Relaxed structures from a DFT study of one Cd atom on free-standing graphene with a four-atom hole (one C and its three neighbours) whose 6 rim atoms each carry one H

They can include metastable forms and reference structures, such as a clean host or a free molecule. Learned potentials proposed many of the starting structures, and made any amorphous part.

A slab (C68CdH6), relaxed in r2SCAN+rVV10:
75
Lattice="14.7285 0 0 -7.3642 12.7552 0 0 0 14" pbc="T T F"
H -6.165 11.444 4.971
C 8.585 10.471 5.436
H 6.125 11.577 5.402
C 7.35 9.841 5.689
C 6.125 10.538 5.701
C -4.92 9.904 5.836
C -3.695 10.646 6.027
C -4.908 8.5 6.097
C 7.363 8.473 6.061
C 4.932 9.942 6.137
C 4.919 0.027 6.233
H 0.404 1.613 6.178
C 6.137 7.8 6.243
C 8.594 7.789 6.152
C -2.467 9.945 6.173
C -3.69 12.079 6.174
C 7.37 0.025 6.33
C 2.51 0.073 6.333
C 4.928 1.444 6.333
C 8.593 6.387 6.321
C -3.683 7.81 6.268
C -2.455 8.522 6.264
C 4.916 8.519 6.275
C 0.003 9.947 6.349
C -1.229 10.653 6.26
C -1.222 12.071 6.25
C 7.369 1.442 6.375
C 2.501 1.47 6.365
C 1.297 2.178 6.381
C 3.722 2.172 6.387
C 6.149 2.152 6.373
C 6.141 3.567 6.413
C 4.919 4.283 6.444
C 7.364 4.274 6.419
C 4.914 5.694 6.447
C 7.365 5.686 6.373
C 9.817 5.69 6.416
C -3.684 6.399 6.41
C 6.139 6.392 6.367
C -1.229 7.817 6.402
C 1.232 7.819 6.45
C 3.691 7.821 6.413
C 0.002 8.527 6.4
C 2.463 8.53 6.406
C 2.479 9.956 6.397
C 1.236 10.657 6.392
C 3.711 10.667 6.392
C 1.235 12.074 6.393
C 9.817 0.03 6.526
C 8.586 2.153 6.46
C 3.696 3.58 6.459
C 8.588 3.568 6.463
C 2.464 4.281 6.549
C 9.809 4.281 6.51
C -2.46 5.694 6.542
C 2.46 5.696 6.547
C -1.231 6.402 6.538
C 1.228 6.399 6.534
C 3.688 6.404 6.48
H -5.799 12.342 6.503
C 9.805 1.447 6.568
C 1.232 3.556 6.578
C -0.004 5.68 6.616
C 3.695 12.087 6.644
C 11.004 2.171 6.736
C 11.025 3.58 6.659
C -2.474 4.287 6.703
C -0.009 4.266 6.741
C -1.26 3.572 6.935
C 12.181 0.065 7.058
C 12.19 1.473 7.073
C 13.359 2.223 7.31
H 5.722 12.299 7.345
H -0.529 1.71 7.749
Cd 8.207 10.389 9.029

A slab (C68CdH6), relaxed in r2SCAN+rVV10:
75
Lattice="14.7285 0 0 -7.3642 12.7552 0 0 0 14" pbc="T T F"
H -6.165 11.429 4.97
C 8.585 10.459 5.44
H 6.124 11.565 5.399
C 7.35 9.83 5.697
C 6.125 10.527 5.705
C -4.92 9.895 5.844
C -3.695 10.638 6.032
C 7.363 8.465 6.078
C 9.82 8.492 6.112
C 4.932 9.933 6.145
C 4.919 0.019 6.242
H 0.405 1.608 6.163
C 8.594 7.781 6.172
C -2.467 9.937 6.182
C -3.689 12.071 6.175
C 7.37 0.017 6.348
C 2.509 0.067 6.326
C 4.928 1.436 6.346
C 8.593 6.38 6.348
C -3.682 7.803 6.283
C 6.137 7.792 6.263
C -2.455 8.514 6.275
C 4.916 8.511 6.29
C -1.228 10.645 6.27
C -1.221 12.064 6.263
C 7.369 1.434 6.398
C 2.501 1.463 6.36
C 6.149 2.144 6.396
C 1.298 2.171 6.371
C 3.722 2.165 6.394
C 6.142 3.56 6.44
C 7.365 4.266 6.45
C 7.365 5.679 6.402
C 9.817 5.683 6.441
C -3.684 6.391 6.429
C 6.139 6.385 6.393
C -1.228 7.809 6.411
C 3.691 7.813 6.427
C 0.002 8.52 6.409
C 2.464 8.523 6.417
C 0.004 9.939 6.36
C 2.479 9.949 6.407
C 1.236 10.649 6.404
C 3.712 10.659 6.4
C 1.235 12.067 6.408
C 9.818 0.022 6.541
C 8.586 2.145 6.486
C 3.696 3.572 6.47
C 8.588 3.56 6.492
C 4.92 4.275 6.465
C 9.809 4.274 6.536
C 4.915 5.687 6.469
C -1.23 6.394 6.547
C 1.229 6.392 6.541
C 3.688 6.397 6.496
C 1.233 7.811 6.459
H -5.8 12.335 6.493
C 9.806 1.439 6.588
C 1.233 3.549 6.576
C 2.464 4.274 6.555
C -2.46 5.686 6.556
C -0.003 5.673 6.621
C 2.46 5.688 6.557
C 11.026 3.572 6.678
C -0.008 4.258 6.741
C 12.256 4.279 6.715
C 3.697 12.079 6.653
C 11.005 2.163 6.752
C -1.258 3.563 6.938
C 12.185 0.057 7.061
C 12.194 1.464 7.079
C 13.363 2.213 7.31
H 5.727 12.291 7.341
H -0.521 1.698 7.741
Cd 8.155 10.397 9.03

A slab (C68CdH6), relaxed in r2SCAN+rVV10:
75
Lattice="14.7285 0 0 -7.3642 12.7552 0 0 0 14" pbc="T T F"
H -6.16 11.457 4.981
C 8.588 10.476 5.429
H 6.128 11.581 5.393
C 7.353 9.842 5.669
C 6.128 10.538 5.684
C -4.918 9.904 5.825
C 7.365 8.471 6.029
C -3.693 10.644 6.022
C 8.596 7.786 6.116
C -4.906 8.498 6.07
C 4.934 9.939 6.114
C 4.921 0.023 6.226
H 0.408 1.603 6.212
C -3.68 7.807 6.24
C 6.139 7.797 6.207
C -2.453 8.518 6.243
C 4.918 8.515 6.245
C -2.465 9.942 6.16
C -1.226 10.649 6.244
C -3.687 12.074 6.179
C -1.219 12.068 6.234
C 7.372 0.021 6.305
C 4.93 1.44 6.322
C 7.371 1.438 6.344
C 6.151 2.148 6.347
C 7.367 5.682 6.329
C 6.141 6.389 6.327
C 8.595 6.384 6.279
C 0.006 9.943 6.329
C 2.513 0.067 6.355
C 2.504 1.464 6.382
C 8.588 2.149 6.423
C 1.301 2.171 6.403
C 3.724 2.168 6.386
C 3.698 3.576 6.447
C 6.143 3.564 6.381
C 8.59 3.564 6.421
C 4.921 4.279 6.417
C 7.367 4.27 6.377
C 4.916 5.691 6.414
C 9.819 5.686 6.375
C -3.682 6.395 6.376
C -1.226 7.813 6.38
C 1.234 7.815 6.429
C 3.693 7.817 6.385
C 0.004 8.523 6.38
C 2.466 8.527 6.383
C 2.481 9.953 6.374
C 1.238 10.653 6.37
C 3.713 10.664 6.37
C 1.237 12.07 6.367
C 9.819 0.027 6.498
C 9.807 1.443 6.535
C 2.466 4.277 6.541
C 9.811 4.277 6.468
C -2.459 5.691 6.515
C 2.462 5.692 6.529
C -1.229 6.398 6.517
C 1.23 6.395 6.518
C 3.69 6.401 6.453
H -5.792 12.333 6.538
C 1.234 3.552 6.583
C 11.027 3.577 6.626
C -0.002 5.677 6.602
C 3.697 12.084 6.623
C 11.005 2.168 6.707
C -2.473 4.283 6.678
C -0.008 4.263 6.736
C -1.261 3.57 6.924
C 12.179 0.063 7.044
C 12.188 1.471 7.057
C 13.353 2.222 7.306
H 5.718 12.298 7.337
H -0.541 1.712 7.76
Cd 8.12 10.339 9.019

A slab (C68CdH6), relaxed in r2SCAN+rVV10:
75
Lattice="14.7285 0 0 -7.3642 12.7552 0 0 0 14" pbc="T T F"
H -5.661 12.337 4.984
C 2.565 0.056 5.425
H 0.379 1.634 5.392
C 2.498 1.444 5.661
C 1.282 2.156 5.678
C -3.691 12.041 5.817
C 3.693 2.121 6.012
C -3.717 10.611 6.016
C 4.902 1.397 6.097
C 1.206 3.491 6.104
C -2.495 9.898 6.149
C -2.465 12.734 6.055
C 3.664 3.52 6.187
C 2.431 4.218 6.229
C -3.713 7.757 6.221
C -2.488 8.472 6.233
C 9.788 8.461 6.215
C -4.953 9.89 6.175
C -1.256 10.6 6.229
H 6.166 11.582 6.217
C -1.254 12.019 6.223
C 6.117 2.099 6.253
C 6.11 3.514 6.302
C 4.885 4.223 6.302
C 7.332 4.22 6.349
C 9.787 5.632 6.323
C 8.562 6.333 6.325
C 11.015 6.339 6.289
C 8.565 7.745 6.307
C -1.26 7.758 6.317
C 7.333 1.388 6.35
C 8.549 2.099 6.443
C 8.555 3.513 6.394
C -0.032 4.187 6.361
C 9.78 4.222 6.4
C -2.488 5.628 6.353
C -0.032 5.609 6.363
C 2.424 5.628 6.368
C 4.877 5.632 6.389
C 7.332 5.633 6.355
C -1.259 6.336 6.358
C 1.196 6.336 6.369
C 3.649 6.339 6.433
C 6.102 6.333 6.393
C 6.099 7.745 6.429
C 1.197 7.758 6.415
C 7.333 8.425 6.373
C -0.032 8.469 6.367
C 7.333 9.834 6.38
C -0.032 9.89 6.366
C 6.119 10.523 6.402
C 8.547 10.524 6.358
C -0.032 12.726 6.356
C 11 3.52 6.517
C 12.233 4.218 6.485
C 3.649 7.756 6.511
C 2.424 8.472 6.502
C 4.876 8.461 6.525
C 1.192 10.6 6.501
H -6.226 11.583 6.549
C 1.19 12.019 6.496
C 9.763 1.397 6.606
C -1.27 3.492 6.614
C 2.43 9.898 6.587
C 4.889 9.89 6.574
C 10.971 2.121 6.69
C 3.652 10.611 6.725
C 2.401 12.735 6.66
C 3.624 12.042 6.912
C 12.165 1.445 7.047
C 13.38 2.157 7.037
C 12.096 0.061 7.297
H -0.447 1.636 7.334
H 5.588 12.35 7.757
Cd 2.465 0.559 9.016

A slab (C68CdH6), relaxed in r2SCAN+rVV10:
75
Lattice="14.7285 0 0 -7.3642 12.7552 0 0 0 14" pbc="T T F"
Cd 12.262 0.472 4.971
H -5.622 12.367 6.256
C 2.608 0.084 6.692
H 0.424 1.659 6.661
C 2.543 1.471 6.927
C 1.328 2.182 6.944
C -3.642 12.07 7.067
C 4.948 0.009 7.295
C 4.951 1.427 7.335
C 3.742 2.15 7.259
C -3.666 10.641 7.261
C 1.255 3.521 7.356
C 3.714 3.55 7.425
C -4.89 8.491 7.449
C -4.901 9.92 7.423
C -2.444 9.928 7.386
C 6.167 2.13 7.48
C 6.16 3.544 7.525
C 2.481 4.248 7.47
C 4.935 4.253 7.529
C 9.838 5.662 7.545
C -3.663 6.369 7.516
C 8.613 6.363 7.547
C -3.662 7.787 7.451
C 8.616 7.775 7.536
C -2.437 8.502 7.466
C -1.205 10.63 7.463
H 6.224 11.616 7.503
C -1.203 12.049 7.456
C 7.383 0.001 7.585
C 7.383 1.418 7.575
C 8.606 3.544 7.615
C 0.018 4.218 7.609
C 7.383 4.25 7.568
C 9.83 4.253 7.623
C 0.018 5.64 7.603
C -2.437 5.659 7.585
C 2.474 5.659 7.603
C 4.928 5.663 7.615
C 7.382 5.663 7.575
C -1.209 6.367 7.593
C 1.246 6.367 7.606
C 6.152 6.364 7.616
C -1.21 7.789 7.551
C 0.019 8.5 7.601
C 7.383 8.456 7.609
C 0.019 9.921 7.599
C 7.385 9.864 7.636
C 8.6 10.552 7.622
C 8.599 2.13 7.669
C -2.446 4.249 7.722
C 3.7 6.37 7.663
C 1.248 7.789 7.65
C 3.7 7.787 7.745
C 6.15 7.776 7.66
C 2.475 8.503 7.738
C 1.243 10.631 7.735
C 6.172 10.555 7.67
C 1.24 12.049 7.729
C 9.812 1.428 7.841
C 11.05 3.551 7.75
C 4.927 8.492 7.763
C 2.482 9.93 7.826
C 4.94 9.921 7.826
H -6.171 11.608 7.829
C 9.815 0.011 7.899
C 11.02 2.152 7.933
C -1.222 3.523 7.864
C 3.702 10.642 7.972
C 3.672 12.074 8.162
C 12.21 1.48 8.31
C 13.425 2.192 8.301
C 12.138 0.095 8.563
H -0.403 1.673 8.603
H 5.626 12.383 9.029
